Relaxed surfaces of VO2 (P42/mnm)

Miller indices refer to the conventional cell with roughly a = 4.5 Å, c = 2.9 Å. A slab's termination, or an adsorbate's site, needn't be the most stable one. Unless it was free, the lattice is the bulk crystal's, which may come from another functional.

A (110) slab with CO added as an adsorbate (1 C, 25 O and 12 V atoms, net moment 12 μB), relaxed in r2SCAN with the first 22 atoms held:
38
Lattice="5.659 0 0 0 6.4209 0 0 0 23.5471" pbc="T T F"
O 2.712 6.415 6.012
O 5.542 6.415 6.012
O 1.339 1.975 7.079
O 4.169 1.975 7.079
O 1.339 4.433 7.079
O 4.169 4.433 7.079
V 1.141 6.415 7.121
V 3.971 6.415 7.121
V 2.76 3.204 7.453
V 5.589 3.204 7.453
O 0.048 6.415 8.532
O 2.878 6.415 8.532
O 2.807 3.204 9.186
O 5.636 3.204 9.186
O 1.405 1.29 10.531
O 4.235 1.29 10.531
V 1.405 3.204 10.531
V 4.235 3.204 10.531
O 1.405 5.118 10.531
O 4.235 5.118 10.531
V 2.82 6.415 10.531
V 5.649 6.415 10.531
O 2.809 3.204 11.849
O 5.633 3.204 11.896
O 0.088 6.414 12.471
O 2.85 6.414 12.592
V 2.762 3.204 13.567
V 5.592 3.203 13.682
V 1.208 6.414 13.777
O 1.381 1.961 13.953
O 4.132 1.968 13.961
O 1.382 4.446 13.952
O 4.132 4.439 13.961
V 3.997 6.414 14.09
O 5.524 6.413 15
O 2.737 6.414 15.14
C 5.613 3.199 16.025
O 5.641 3.192 17.147

A (110) slab (24 O and 12 V atoms, net moment 12 μB), relaxed in r2SCAN with the first 22 atoms held:
36
Lattice="5.659 0 0 0 6.4209 0 0 0 23.5471" pbc="T T F"
O 2.712 6.415 6.012
O 5.542 6.415 6.012
O 1.339 1.975 7.079
O 4.169 1.975 7.079
O 1.339 4.433 7.079
O 4.169 4.433 7.079
V 1.141 6.415 7.121
V 3.971 6.415 7.121
V 2.76 3.204 7.453
V 5.589 3.204 7.453
O 0.048 6.415 8.532
O 2.878 6.415 8.532
O 2.807 3.204 9.186
O 5.636 3.204 9.186
O 1.405 1.29 10.531
O 4.235 1.29 10.531
V 1.405 3.204 10.531
V 4.235 3.204 10.531
O 1.405 5.118 10.531
O 4.235 5.118 10.531
V 2.82 6.415 10.531
V 5.649 6.415 10.531
O 2.806 3.205 11.876
O 5.633 3.203 11.885
O 0.093 6.416 12.479
O 2.85 6.414 12.607
V 2.755 3.206 13.603
V 5.584 3.202 13.624
V 1.188 6.415 13.809
O 1.335 1.98 13.997
O 4.156 1.983 13.998
O 1.335 4.428 13.997
O 4.157 4.425 13.998
V 3.987 6.415 14.101
O 5.515 6.415 15.008
O 2.723 6.415 15.143
